Relaxed surfaces of CuNaO2 (C2/m)

Miller indices refer to the conventional cell with roughly a = 6.4 Å, b = 2.8 Å, c = 6.1 Å, beta = 120.8°. A slab's termination, or an adsorbate's site, needn't be the most stable one. Unless it was free, the lattice is the bulk crystal's, which may come from another functional.

A (100) slab (6 Cu, 6 Na and 12 O atoms), relaxed in r2SCAN:
24
Lattice="2.7293 0 0 0 6.1661 0 0 0 30.063" pbc="T T F"
O 0 0.731 7.537
Cu 1.365 1.69 8.244
Na 0 4.861 8.395
O 0 2.677 8.984
O 1.365 5.281 10.205
Na 1.365 3.061 10.923
Cu 0 0.003 11.032
O 1.365 0.897 11.851
O 0 3.599 12.8
Na 0 1.402 13.703
Cu 1.365 4.461 13.656
O 0 5.324 14.515
O 1.365 1.914 15.548
Cu 0 2.777 16.407
Na 1.365 5.835 16.36
O 1.365 3.639 17.263
O 0 0.174 18.212
Cu 1.365 1.069 19.031
Na 0 4.176 19.14
O 0 1.956 19.858
O 1.365 4.56 21.079
Na 1.365 2.376 21.668
Cu 0 5.547 21.819
O 1.365 0.34 22.526

A (110) slab (14 Cu, 14 Na and 28 O atoms), relaxed in r2SCAN:
56
Lattice="6.1661 0 0 2.7695 6.0588 0 0 0 31.8768" pbc="T T F"
Na 3.205 1.103 8.237
O 0.887 1.278 8.191
Na 7.049 3.689 8.341
O 5.132 5.022 8.304
Cu 3.368 5.508 8.256
O 7.89 6.033 8.848
O 3.165 3.749 8.865
Cu 6.041 1.309 9.723
Cu 4.522 4.434 9.941
O 6.942 2.653 10.547
Na 7.721 4.807 10.907
O 5.541 5.582 10.896
Na 2.947 1.856 11.087
O 5.179 1.171 11.321
O 3.74 4.062 11.546
Cu 6.12 2.488 12.186
Cu 4.558 5.457 12.416
O 7.072 3.791 13.047
O 2.567 0.838 13.207
Na 4.782 0.019 13.387
Na 3.106 3.08 13.578
O 5.329 2.281 13.822
O 3.589 5.364 13.957
Cu 6.201 3.653 14.652
Cu 1.679 0.688 14.796
O 7.052 5.04 15.482
O 2.543 2.065 15.627
Na 4.776 1.243 15.866
Na 3.089 4.334 16.011
O 5.321 3.512 16.25
O 0.812 0.537 16.395
Cu 6.185 4.889 17.081
Cu 1.664 1.923 17.224
O 4.276 0.213 17.919
O 2.535 3.296 18.055
Na 4.759 2.497 18.299
Na 3.082 5.558 18.49
O 5.297 4.739 18.669
O 6.958 1.786 18.83
Cu 3.306 0.12 19.461
Cu 1.745 3.089 19.691
O 4.124 1.515 20.331
O 2.685 4.406 20.556
Na 4.917 3.72 20.79
Na 6.31 0.77 20.97
O 5.092 6.054 20.98
O 7.089 2.924 21.33
Cu 3.343 1.143 21.936
Cu 7.99 4.268 22.154
O 4.7 1.828 23.012
O 2.744 5.603 23.029
Na 6.981 1.887 23.536
Cu 4.496 0.069 23.621
O 2.732 0.555 23.573
Na 4.659 4.474 23.64
O 6.978 4.299 23.686

A (40-1) slab (14 Cu, 14 Na and 28 O atoms), relaxed in r2SCAN:
56
Lattice="5.4586 0 0 -1.3646 10.9725 0 0 0 25.4593" pbc="T T F"
O 0 3.831 7.637
Na 0.003 7.854 7.612
O 2.729 3.821 7.654
Cu 1.368 4.89 8.198
Cu 4.09 4.891 8.198
O 0 5.975 8.778
O 2.729 5.955 8.786
O 1.35 8.98 9.043
O 4.112 8.982 9.039
Na 2.73 2.148 9.081
Na -0.003 2.159 9.068
Cu 0.001 10.043 9.631
Cu 2.731 10.027 9.595
O -0.011 0.156 10.163
O 2.743 0.151 10.171
Na 1.383 7 10.376
Na 4.075 7.002 10.374
O 1.363 2.983 10.71
O 4.094 2.984 10.712
Cu 0 4.061 11.279
Cu 2.729 4.062 11.275
O 1.364 5.128 11.851
O 4.093 5.128 11.85
Na 1.365 0.992 11.962
Na 4.095 0.984 11.963
O 0 7.976 12.099
O 2.729 7.972 12.108
Cu 1.365 9.014 12.73
Cu 4.094 9.014 12.73
O 0 10.056 13.351
O 2.729 10.052 13.36
Na -0.001 6.072 13.496
Na 2.729 6.064 13.497
O 0.001 1.927 13.609
O 2.73 1.928 13.609
Cu 1.365 2.994 14.184
Cu 4.094 2.995 14.18
O 0 4.072 14.747
O 2.731 4.073 14.75
Na 0.019 0.054 15.086
Na 2.711 0.056 15.084
O 1.351 6.905 15.289
O 4.105 6.9 15.297
Cu 2.728 7.985 15.829
Cu -0.002 8.001 15.865
Na 1.364 4.908 16.378
Na 4.097 4.896 16.391
O 1.38 9.048 16.416
O 4.076 9.046 16.42
O 1.365 1.101 16.673
O 4.094 1.08 16.682
Cu 0.004 2.165 17.261
Cu 2.726 2.165 17.261
O 1.365 3.235 17.805
O 4.094 3.224 17.823
Na 2.726 10.174 17.848

A (11-2) slab (14 Cu, 14 Na and 28 O atoms), relaxed in r2SCAN:
56
Lattice="6.636 0 0 -1.7659 6.7177 0 0 0 29.1145" pbc="T T F"
O 4.486 0.377 7.62
O 3.408 4.448 7.611
Na 2.716 2.173 7.855
Cu 4.237 6.097 7.893
Na 1.248 5.37 8.245
O -1.133 5.007 8.677
O -0.069 0.894 8.785
Cu 4.805 0.98 9.299
Cu 3.918 4.339 9.363
O 3.05 0.807 9.749
O 2.234 3.886 9.865
Na 0.442 2.583 10.331
Na -0.507 6.176 10.472
O 5.026 1.587 11.007
O 4.165 4.774 11.126
Cu 3.242 1.458 11.448
Cu 2.372 4.674 11.509
O 1.484 1.233 11.906
O 0.588 4.576 11.864
Na 6.14 0.014 12.47
Na 5.35 3.337 12.505
O 3.373 2.157 13.131
O 2.459 5.518 13.122
Cu 0.68 5.382 13.509
Cu 1.598 1.999 13.555
O -1.094 5.232 13.918
O -0.173 1.834 13.968
Na 4.502 0.652 14.557
Na 3.619 4.011 14.557
O 0.776 6.188 15.146
O 1.696 2.791 15.196
Cu -0.077 2.64 15.605
Cu -0.995 6.023 15.559
O 4.78 2.505 15.992
O 3.866 5.866 15.984
Na 2.865 1.291 16.645
Na 1.889 4.686 16.609
O 0.884 0.072 17.209
O 0.015 3.447 17.25
Cu 4.867 3.348 17.606
Cu 3.997 6.565 17.666
O 3.074 3.248 17.988
O 2.213 6.436 18.107
Na 1.109 1.847 18.643
Na 0.161 5.44 18.784
O 5.004 4.137 19.25
O 5.955 0.498 19.366
Cu 4.2 0.325 19.816
Cu 3.321 3.683 19.752
O 2.438 0.411 20.33
O 1.736 3.016 20.438
Na -0.645 2.652 20.869
Cu 3.001 1.925 21.221
Na 4.522 5.85 21.259
O 4.519 0.928 21.495
O 3.831 3.574 21.504

A (20-1) slab (10 Cu, 10 Na and 20 O atoms), relaxed in r2SCAN:
40
Lattice="5.398 0 0 1.38 5.2813 0 0 0 30.786" pbc="T T F"
Na 3.831 4.644 7.718
O 4.191 0.304 8.671
O 4.877 2.968 8.698
Cu 5.633 1.353 9.037
Cu 6.342 3.98 9.061
O 1.704 2.363 9.385
O 2.416 5.021 9.377
Na 2.783 0.702 10.607
Na 3.459 3.309 10.614
O 4.495 1.646 11.899
O 5.185 4.287 11.892
Cu 5.29 0.028 12.204
Cu 5.98 2.669 12.201
O 1.375 1.051 12.513
O 2.066 3.691 12.51
Na 3.087 2.014 13.802
Na 3.779 4.654 13.797
O 4.105 0.338 15.096
O 4.796 2.978 15.095
Cu 5.592 1.36 15.393
Cu 6.281 4.001 15.393
O 1.679 2.382 15.691
O 2.37 5.023 15.69
Na 2.696 0.706 16.989
Na 3.388 3.346 16.984
O 4.409 1.669 18.276
O 5.1 4.309 18.273
Cu 5.203 0.051 18.582
Cu 5.893 2.692 18.585
O 1.29 1.073 18.894
O 1.98 3.715 18.887
Na 3.016 2.052 20.172
Na 3.692 4.658 20.179
O 4.059 0.339 21.409
O 4.771 2.997 21.401
Cu 5.531 1.38 21.725
Cu 6.24 4.008 21.748
O 1.599 2.392 22.088
O 2.284 5.057 22.115
Na 2.644 0.717 23.068

A (20-3) slab (14 Cu, 14 Na and 28 O atoms), relaxed in r2SCAN:
56
Lattice="5.4586 0 0 -1.3646 8.1843 0 0 0 29.0838" pbc="T T F"
Na 0.003 7.429 7.488
O 1.354 5.73 7.756
O 4.103 5.737 7.765
Cu 0 4.735 8.435
Cu 2.729 4.771 8.435
O 1.376 3.756 9.15
O 4.082 3.766 9.161
O 1.364 0.159 9.606
Na -0.004 2.033 9.65
O 4.094 0.194 9.697
Na 2.733 2.03 9.651
Cu 1.368 7.368 10.365
Cu 4.09 7.367 10.364
O 0 6.405 11.11
O 2.729 6.427 11.144
Na 1.366 4.522 11.455
Na 4.093 4.523 11.46
O 0.001 2.65 11.875
O 2.728 2.651 11.879
Cu 1.365 1.672 12.597
Cu 4.094 1.669 12.592
O 0.001 0.679 13.29
O 2.729 0.683 13.296
Na 0 6.966 13.463
Na 2.729 6.972 13.483
O 1.365 5.08 13.801
O 4.094 5.08 13.801
Cu 0 4.111 14.542
Cu 2.729 4.111 14.542
O 1.365 3.142 15.283
O 4.094 3.142 15.283
Na 0 1.25 15.601
Na 2.729 1.256 15.62
O 0.001 7.539 15.788
O 2.729 7.543 15.794
Cu 1.365 6.55 16.487
Cu 4.094 6.553 16.492
O 0.001 5.571 17.205
O 2.728 5.572 17.208
Na 1.364 3.7 17.629
Na 4.095 3.699 17.623
O 0 1.795 17.939
O 2.729 1.817 17.974
Cu 1.361 0.855 18.719
Cu 4.098 0.855 18.72
Na -0.004 6.192 19.432
Na 2.734 6.189 19.434
O 4.094 8.029 19.386
O 1.365 8.063 19.478
O 1.354 4.466 19.934
O 4.106 4.456 19.923
Cu 0 3.451 20.649
Cu 2.73 3.487 20.649
O 1.375 2.492 21.328
O 4.084 2.485 21.318
Na 2.726 0.793 21.595
